Relaxed structures: amorphous SiO2/HfO2 with an oxide layer of 75% P and 25% B

Each slab has the added oxide between SiO2 below and HfO2 above. Learned potentials melted, quenched and relaxed it. DFT then relaxed only its middle, for up to 12 steps.

A slab (B2Hf24O114P6Si24), relaxed in r2SCAN:
170
Lattice="10.5 0 0 0 10.5 0 0 0 30" pbc="T T F"
O 7.371 4.934 5.33
O 4.651 5.591 5.302
O 2.756 3.813 5.538
O 6.246 7.569 5.516
O 1.428 1.684 5.577
O 9.384 2.866 5.572
O 9.777 0.232 5.841
Si 6.162 5.963 5.819
O 4.251 1.66 6.004
Si 10.389 1.69 6.145
Si 3.29 5.213 6.12
O 2.093 6.323 6.133
O 6.211 10.37 6.142
Si 2.782 2.344 6.226
O 6.855 2.518 6.181
Si 8.045 3.649 6.158
O 8.3 8.687 6.29
O 0.492 8.458 6.48
Si 6.706 8.83 6.462
Si 5.757 1.38 6.617
Si 9.676 9.382 6.725
Si 1.117 7.121 7.171
O 6.214 5.723 7.424
O 8.59 4.231 7.598
O 3.717 4.89 7.651
O 10.267 6.33 7.657
O 10.495 1.789 7.777
O 2.528 2.356 7.844
O 6.161 8.542 7.959
O 5.701 1.542 8.23
O 9.468 9.701 8.296
Si 9.78 4.975 8.423
O 2.06 7.514 8.442
O 0.676 4.146 8.462
Si 5.046 5.304 8.456
Si 1.121 2.605 8.618
O 4.026 9.191 8.627
O 1.466 10.22 8.96
O 4.643 6.688 9.236
Si 5.193 8.197 9.165
Si 10.482 9.77 9.507
O 5.896 4.519 9.57
Si 2.909 9.815 9.575
Si 4.932 1.545 9.696
O 3.601 0.685 9.992
O 9.398 5.266 9.972
Si 1.587 7.549 10.025
O 0.132 8.274 10.087
O 1.025 2.362 10.208
O 4.388 2.971 10.257
O 10.001 0.302 10.618
B 5.327 3.891 10.632
O 5.888 8.527 10.604
O 2.637 8.613 10.662
O 1.31 6.146 10.768
O 5.991 1.093 10.855
Si 10.318 5.671 11.26
Si 0.354 1.439 11.356
O 5.686 4.152 11.901
O 8.277 9.147 11.894
Si 6.657 8.767 12.004
O 1.631 0.785 12.102
O 9.56 6.799 12.097
O 10.492 4.48 12.323
Si 5.583 0.93 12.437
O 9.801 2.078 12.391
O 3.995 1.271 12.699
Si 8.661 7.858 12.839
O 5.914 9.919 12.85
O 7.057 7.456 12.96
P 2.761 0.395 13.103
Si 9.515 3.481 13.134
O 7.987 4.01 13.131
Si 6.411 3.631 13.247
O 3.003 9.471 13.204
O 6.379 2.012 13.314
O 9.46 8.157 14.246
O 2.252 1.124 14.43
O 5.573 4.217 14.501
O 9.966 3.304 14.678
O 3.86 6.124 14.879
O 0.611 9.841 14.857
O 1.259 7.389 15.208
P 0.177 8.386 15.193
P 4.9 5.219 15.526
P 1.749 0.241 15.679
P 9.914 4.149 16.002
O 0.634 5.024 15.994
O 2.859 9.786 15.982
O 8.558 4.829 16.099
O 6.073 5.956 16.163
O 7.904 9.641 16.321
B 6.872 0.175 16.494
O 7.404 1.422 16.466
O 4.03 4.493 16.578
Hf 2.453 5.929 16.576
O 10.08 8.453 16.639
O 5.615 10.285 16.649
O 1.086 1.057 16.682
O 10.008 3.124 17.153
P 8.719 8.875 17.367
O 3.282 7.409 17.47
Hf 4.098 9.218 17.563
O 8.062 7.563 17.671
Hf 7.339 5.656 17.768
Hf 8.083 2.449 18.006
O 6.648 3.765 18.193
O 1.881 5.136 18.457
O 9.158 9.666 18.56
O 2.91 10.257 18.616
O 9.062 5.05 18.752
Hf 0.58 3.567 19.087
O 5.784 5.988 19.093
O 7.35 1.11 19.214
O 5.502 9.068 19.15
O 9.594 2.134 19.468
O 1.879 2.308 19.685
O 5.022 2.155 19.949
Hf 5.591 4.043 20.062
Hf 5.686 0.381 20.311
Hf 9.065 0.352 20.283
Hf 2.202 0.487 20.285
O 0.521 7.122 20.251
Hf 2.272 6.118 20.355
Hf 9.33 6.148 20.44
O 7.722 7.252 20.441
Hf 5.719 7.497 20.433
O 3.724 7.37 20.526
O 0.419 4.563 20.799
O 3.828 4.656 20.833
O 0.419 10.169 20.752
O 7.333 4.383 20.901
O 7.395 9.905 20.951
O 3.92 10.154 20.967
O 2.16 0.647 22.49
O 5.654 0.645 22.484
O 9.163 0.649 22.482
O 2.16 5.896 22.486
O 5.657 5.896 22.486
O 9.161 5.899 22.484
O 2.158 3.374 22.68
O 5.655 3.375 22.675
O 9.157 3.377 22.677
O 2.16 8.622 22.678
O 5.656 8.625 22.682
O 9.16 8.629 22.678
Hf 0.407 4.493 22.969
Hf 3.907 4.494 22.971
Hf 7.407 4.494 22.969
Hf 0.411 9.745 22.971
Hf 3.908 9.743 22.975
Hf 7.408 9.742 22.969
Hf 2.158 1.909 24.071
Hf 5.656 1.908 24.065
Hf 9.157 1.907 24.064
Hf 2.158 7.158 24.069
Hf 5.658 7.157 24.07
Hf 9.159 7.16 24.066
O 0.408 0.619 24.441
O 3.909 0.62 24.444
O 7.409 0.619 24.435
O 0.408 5.87 24.438
O 3.907 5.869 24.441
O 7.409 5.869 24.438
O 0.405 3.06 24.495
O 3.908 3.061 24.497
O 7.405 3.058 24.491
O 0.408 8.312 24.495
O 3.906 8.31 24.502
O 7.408 8.31 24.495

A slab (B2Hf24O114P6Si24), relaxed in r2SCAN:
170
Lattice="10.5 0 0 0 10.5 0 0 0 30" pbc="T T F"
O 0.847 8.879 5.134
O 0.932 1.259 5.35
O 0.265 6.257 5.461
O 2.784 7.264 5.477
Si 1.23 7.497 5.905
Si 0.783 10.255 5.986
O 1.045 3.868 6.055
O 8.918 4.305 6.123
O 5.348 8.243 6.087
O 4.71 5.647 6.214
Si 4.135 7.156 6.333
Si 10.377 4.962 6.368
Si 1.398 2.364 6.479
O 9.794 10.191 6.582
O 8.168 1.87 6.705
O 2.973 2.084 6.781
O 4.761 0.127 6.871
O 6.418 3.913 6.902
O 2.071 10.156 7.004
Si 7.937 3.423 7.078
O 7.31 9.97 7.087
Si 5.804 9.42 7.155
Si 8.584 0.428 7.329
Si 3.33 0.616 7.41
Si 5.347 4.935 7.53
O 1.03 7.616 7.534
O 0.608 2.029 7.86
O 10.328 5.417 7.93
O 3.703 7.353 7.892
O 4.253 4.157 8.439
O 5.888 6.121 8.552
O 8.192 3.64 8.652
Si 0.256 6.779 8.699
O 5.713 8.797 8.659
O 9.165 0.664 8.851
Si 4.938 7.411 8.949
O 3.46 0.611 9.018
Si 0.018 1.485 9.249
O 9.244 7.069 9.449
Si 4.311 3.622 9.976
O 1.225 6.821 10.006
O 1.145 0.703 10.07
O 10.248 2.82 10.107
Si 8.754 3.381 10.124
O 2.88 2.891 10.226
Si 2.669 1.248 10.293
O 5.425 2.502 10.36
O 4.647 7.36 10.528
Si 8.644 6.376 10.841
O 7.925 2.227 10.869
O 8.695 4.774 10.864
O 4.81 4.851 10.897
O 7.055 6.61 11.311
Si 5.435 6.248 11.436
Si 6.487 2.287 11.558
Si 0.924 6.948 11.601
O 3.095 0.814 11.771
O 9.853 6.696 11.916
O 6.21 0.915 12.344
O 2.092 6.044 12.308
O 1.195 8.441 12.278
O 6.612 3.51 12.663
O 4.787 6.314 12.942
O 9.222 9.545 13.052
Si 3.24 6.389 13.422
O 0.681 1.882 13.552
Hf 2.789 1.091 13.686
O 3.019 7.971 13.839
P 1.565 8.541 13.793
Si 6.038 0.611 13.934
O 8.916 3.006 13.912
Si 7.274 3.277 14.126
O 4.53 0.2 14.225
O 3.821 2.809 14.238
O 1.622 9.958 14.256
P 8.672 9.843 14.367
O 7.111 9.964 14.405
P 10.031 2.077 14.499
O 0.677 7.623 14.635
O 6.639 1.925 14.711
O 2.835 5.574 14.742
O 9.269 0.759 14.939
O 7.028 4.535 15.089
B 3.764 2.444 15.527
O 8.954 8.886 15.532
O 2.667 1.62 15.828
O 0.007 2.719 15.803
B 7.312 5.602 15.892
O 8.522 6.154 15.989
Si 2.599 5.6 16.334
Hf 10.044 7.406 16.324
O 4.813 2.542 16.476
O 6.204 6.105 16.642
O 2.645 4.096 16.819
O 3.779 6.634 16.884
O 1.187 6.169 17.012
Hf 1.449 2.502 17.224
O 0.56 8.871 17.322
P 5.175 6.803 17.552
O 5.484 8.257 17.78
O 5.377 0.535 17.927
O 0.485 0.832 17.876
P 4.768 1.906 17.89
P 0.097 9.926 18.311
O 3.279 1.954 18.368
O 0.326 3.707 18.461
O 9.08 9.842 18.494
O 9.447 6.51 18.697
O 5.434 2.862 18.908
O 5.082 6.059 18.879
Hf 0.687 5.602 19.164
O 3.441 9.73 19.205
O 8.33 2.572 19.417
Hf 5.433 9.573 19.484
O 2.474 4.647 19.703
O 0.708 9.654 19.696
O 1.968 7.129 19.99
O 7.073 8.178 20.046
Hf 10.17 2.725 20.163
O 6.838 0.332 20.251
O 1.521 2.015 20.323
Hf 8.214 6.53 20.331
Hf 3.313 2.684 20.398
Hf 3.724 6.046 20.399
Hf 6.801 2.881 20.461
O 7.232 4.779 20.539
Hf 8.513 9.774 20.463
Hf 2.407 9.063 20.579
O 10.126 4.683 20.806
O 4.467 1.13 20.94
O 4.347 8.054 20.898
O 9.619 0.914 21.008
O 4.57 4.313 21.023
O 9.52 7.966 21.012
O 3.172 2.739 22.564
O 8.419 2.737 22.56
O 3.167 6.23 22.566
O 8.417 6.23 22.567
O 3.171 9.729 22.567
O 8.419 9.727 22.565
O 0.445 2.733 22.76
O 5.696 2.732 22.756
O 0.443 6.232 22.769
O 5.694 6.231 22.763
O 0.445 9.73 22.763
O 5.695 9.731 22.76
Hf 4.583 0.982 23.049
Hf 9.833 0.982 23.047
Hf 4.579 4.481 23.048
Hf 4.58 7.979 23.05
Hf 9.83 4.481 23.053
Hf 9.83 7.981 23.056
Hf 1.917 2.732 24.148
Hf 7.167 2.732 24.144
Hf 7.165 9.73 24.148
Hf 1.916 6.23 24.152
Hf 7.165 6.23 24.151
Hf 1.916 9.73 24.151
O 3.21 0.984 24.519
O 8.459 0.984 24.514
O 3.208 4.481 24.522
O 8.459 4.48 24.524
O 3.207 7.98 24.521
O 8.457 7.981 24.526
O 0.77 0.982 24.574
O 6.02 0.983 24.573
O 0.767 4.48 24.579
O 6.017 4.48 24.573
O 0.767 7.983 24.583
O 6.017 7.982 24.576
